Relaxed surfaces of Ta3Si (P42/n)

Miller indices refer to the conventional cell with roughly a = 10.2 Å, c = 5.2 Å. A slab's termination, or an adsorbate's site, needn't be the most stable one. Unless it was free, the lattice is the bulk crystal's, which may come from another functional.

A (110) slab with OH added as an adsorbate (HOSi32Ta96), relaxed in RPBE with the first 64 atoms held:
130
Lattice="10.4806 0 0 0 14.5221 0 0 0 27.976" pbc="T T F"
Ta 4.066 3.383 6.477
Ta 9.306 3.383 6.477
Si 0.235 5.543 6.5
Si 5.476 5.543 6.5
Ta 1.174 10.645 6.477
Ta 6.414 10.645 6.477
Si 5.005 12.804 6.5
Si 10.245 12.804 6.5
Ta 2.835 5.947 6.587
Ta 8.075 5.947 6.587
Ta 2.405 13.208 6.587
Ta 7.646 13.208 6.587
Ta 0.099 0.861 6.912
Ta 5.339 0.861 6.912
Ta 5.141 8.122 6.912
Ta 10.382 8.122 6.912
Si 2.709 1.242 7.052
Si 7.949 1.242 7.052
Si 2.531 8.503 7.052
Si 7.772 8.503 7.052
Ta 1.457 3.509 7.722
Ta 6.697 3.509 7.722
Ta 3.783 10.77 7.722
Ta 9.024 10.77 7.722
Ta 1.44 6.505 8.882
Ta 6.68 6.505 8.882
Ta 3.8 13.766 8.882
Ta 9.041 13.766 8.882
Ta 4.152 4.984 8.971
Ta 9.392 4.984 8.971
Ta 1.089 12.245 8.971
Ta 6.329 12.245 8.971
Ta 4.058 2.247 9.217
Ta 9.299 2.247 9.217
Ta 1.182 9.508 9.217
Ta 6.422 9.508 9.217
Ta 1.373 0.747 9.338
Ta 6.613 0.747 9.338
Ta 3.867 8.008 9.338
Ta 9.107 8.008 9.338
Ta 1.481 3.747 10.484
Ta 6.721 3.747 10.484
Ta 3.76 11.008 10.484
Ta 9 11.008 10.484
Si 2.811 6 11.008
Si 8.051 6 11.008
Si 2.43 13.261 11.008
Si 7.67 13.261 11.008
Si 0.15 1.725 11.488
Si 5.39 1.725 11.488
Ta 0.156 6.359 11.518
Ta 5.396 6.359 11.518
Si 5.091 8.987 11.488
Si 10.331 8.987 11.488
Ta 5.084 13.62 11.518
Ta 10.325 13.62 11.518
Ta 2.74 1.207 11.832
Ta 7.98 1.207 11.832
Ta 2.5 8.468 11.832
Ta 7.741 8.468 11.832
Ta 4.007 3.839 12.004
Ta 9.247 3.839 12.004
Ta 1.233 11.1 12.004
Ta 6.473 11.1 12.004
Ta 1.23 3.426 13.474
Ta 6.471 3.427 13.468
Ta 4.008 10.687 13.47
Ta 9.25 10.689 13.471
Ta 2.498 6.056 13.646
Ta 7.738 6.059 13.648
Ta 7.982 13.319 13.643
Ta 2.741 13.322 13.652
Ta 5.078 0.901 13.956
Ta 10.321 0.903 13.963
Si 5.088 5.54 13.989
Si 10.328 5.54 13.991
Ta 0.154 8.166 13.959
Ta 5.398 8.167 13.96
Si 0.153 12.806 13.986
Si 5.39 12.799 13.99
Si 2.425 1.264 14.47
Si 7.664 1.266 14.465
Si 2.811 8.526 14.467
Si 8.05 8.53 14.467
Ta 3.756 3.518 14.991
Ta 8.995 3.518 14.992
Ta 1.478 10.783 14.98
Ta 6.732 10.785 15.001
Ta 3.865 6.518 16.138
Ta 9.102 6.522 16.139
Ta 6.617 13.776 16.134
Ta 1.366 13.787 16.157
Ta 1.179 5.019 16.263
Ta 6.417 5.017 16.259
Ta 4.049 12.285 16.263
Ta 9.326 12.286 16.253
Ta 1.079 2.272 16.507
Ta 6.324 2.279 16.503
Ta 4.156 9.547 16.501
Ta 9.379 9.547 16.507
Ta 3.798 0.753 16.591
Ta 9.042 0.761 16.584
Ta 1.435 8.024 16.59
Ta 6.677 8.021 16.595
Ta 1.46 11.011 17.704
Ta 3.775 3.754 17.753
Ta 9.012 3.758 17.75
Ta 6.721 11.006 17.772
Si 2.528 6.027 18.425
Si 7.767 6.021 18.424
Si 2.703 13.277 18.412
Si 7.966 13.296 18.366
Ta 5.135 6.402 18.569
Ta 10.378 6.409 18.557
Ta 5.352 13.658 18.563
Ta 0.107 13.702 18.745
Ta 2.392 1.313 18.887
Ta 7.64 1.312 18.876
Ta 2.823 8.587 18.879
Ta 8.06 8.569 18.903
Si 0.214 8.989 18.945
Si 4.999 1.716 18.97
Si 10.232 1.74 18.969
Ta 1.174 3.884 18.995
Ta 6.407 3.884 18.994
Si 5.465 8.978 18.973
Ta 4.068 11.141 18.989
Ta 9.335 11.171 19.062
O 10.2 12.477 20.528
H 0.535 12.122 20.922

A (110) slab with OH added as an adsorbate (HOSi32Ta96), relaxed in RPBE with the first 64 atoms held:
130
Lattice="10.4806 0 0 0 14.5221 0 0 0 27.976" pbc="T T F"
Ta 4.066 3.383 6.477
Ta 9.306 3.383 6.477
Si 0.235 5.543 6.5
Si 5.476 5.543 6.5
Ta 1.174 10.645 6.477
Ta 6.414 10.645 6.477
Si 5.005 12.804 6.5
Si 10.245 12.804 6.5
Ta 2.835 5.947 6.587
Ta 8.075 5.947 6.587
Ta 2.405 13.208 6.587
Ta 7.646 13.208 6.587
Ta 0.099 0.861 6.912
Ta 5.339 0.861 6.912
Ta 5.141 8.122 6.912
Ta 10.382 8.122 6.912
Si 2.709 1.242 7.052
Si 7.949 1.242 7.052
Si 2.531 8.503 7.052
Si 7.772 8.503 7.052
Ta 1.457 3.509 7.722
Ta 6.697 3.509 7.722
Ta 3.783 10.77 7.722
Ta 9.024 10.77 7.722
Ta 1.44 6.505 8.882
Ta 6.68 6.505 8.882
Ta 3.8 13.766 8.882
Ta 9.041 13.766 8.882
Ta 4.152 4.984 8.971
Ta 9.392 4.984 8.971
Ta 1.089 12.245 8.971
Ta 6.329 12.245 8.971
Ta 4.058 2.247 9.217
Ta 9.299 2.247 9.217
Ta 1.182 9.508 9.217
Ta 6.422 9.508 9.217
Ta 1.373 0.747 9.338
Ta 6.613 0.747 9.338
Ta 3.867 8.008 9.338
Ta 9.107 8.008 9.338
Ta 1.481 3.747 10.484
Ta 6.721 3.747 10.484
Ta 3.76 11.008 10.484
Ta 9 11.008 10.484
Si 2.811 6 11.008
Si 8.051 6 11.008
Si 2.43 13.261 11.008
Si 7.67 13.261 11.008
Si 0.15 1.725 11.488
Si 5.39 1.725 11.488
Ta 0.156 6.359 11.518
Ta 5.396 6.359 11.518
Si 5.091 8.987 11.488
Si 10.331 8.987 11.488
Ta 5.084 13.62 11.518
Ta 10.325 13.62 11.518
Ta 2.74 1.207 11.832
Ta 7.98 1.207 11.832
Ta 2.5 8.468 11.832
Ta 7.741 8.468 11.832
Ta 4.007 3.839 12.004
Ta 9.247 3.839 12.004
Ta 1.233 11.1 12.004
Ta 6.473 11.1 12.004
Ta 1.232 3.424 13.481
Ta 6.471 3.425 13.472
Ta 4.008 10.685 13.471
Ta 9.249 10.685 13.473
Ta 2.495 6.057 13.644
Ta 7.738 6.056 13.643
Ta 2.742 13.316 13.645
Ta 7.982 13.318 13.646
Ta 5.085 0.902 13.961
Ta 10.323 0.902 13.96
Si 5.086 5.537 13.988
Si 10.327 5.54 13.983
Ta 0.156 8.165 13.962
Ta 5.399 8.165 13.957
Si 0.151 12.799 13.988
Si 5.392 12.799 13.989
Si 2.432 1.263 14.467
Si 7.67 1.265 14.467
Si 2.813 8.525 14.467
Si 8.051 8.525 14.469
Ta 3.752 3.517 15.001
Ta 9.003 3.52 14.99
Ta 1.483 10.78 14.994
Ta 6.723 10.779 14.994
Ta 3.863 6.514 16.14
Ta 9.101 6.514 16.131
Ta 1.381 13.781 16.133
Ta 6.618 13.777 16.14
Ta 1.163 5.015 16.248
Ta 6.421 5.019 16.255
Ta 4.064 12.275 16.258
Ta 9.304 12.282 16.26
Ta 1.103 2.269 16.512
Ta 6.326 2.284 16.5
Ta 4.153 9.54 16.506
Ta 9.394 9.54 16.508
Ta 3.81 0.758 16.595
Ta 9.044 0.77 16.593
Ta 1.438 8.019 16.586
Ta 6.679 8.024 16.596
Ta 9.04 3.771 17.75
Ta 3.766 3.744 17.766
Ta 1.462 11.016 17.756
Ta 6.7 11.019 17.757
Si 2.515 5.999 18.398
Si 7.773 6.028 18.409
Si 2.717 13.284 18.417
Si 7.959 13.288 18.424
Ta 5.131 6.401 18.565
Ta 10.389 6.404 18.556
Ta 0.109 13.682 18.557
Ta 5.349 13.664 18.569
Ta 2.41 1.321 18.884
Ta 7.65 1.323 18.889
Si 10.258 1.739 18.928
Ta 2.836 8.552 18.88
Ta 8.078 8.58 18.886
Si 5.013 1.719 18.966
Ta 6.418 3.88 18.978
Si 0.242 8.98 18.974
Si 5.475 8.983 18.973
Ta 4.065 11.144 18.999
Ta 9.316 11.146 18.993
Ta 1.191 3.91 19.293
O 1.291 4.083 21.213
H 1.887 4.428 21.889
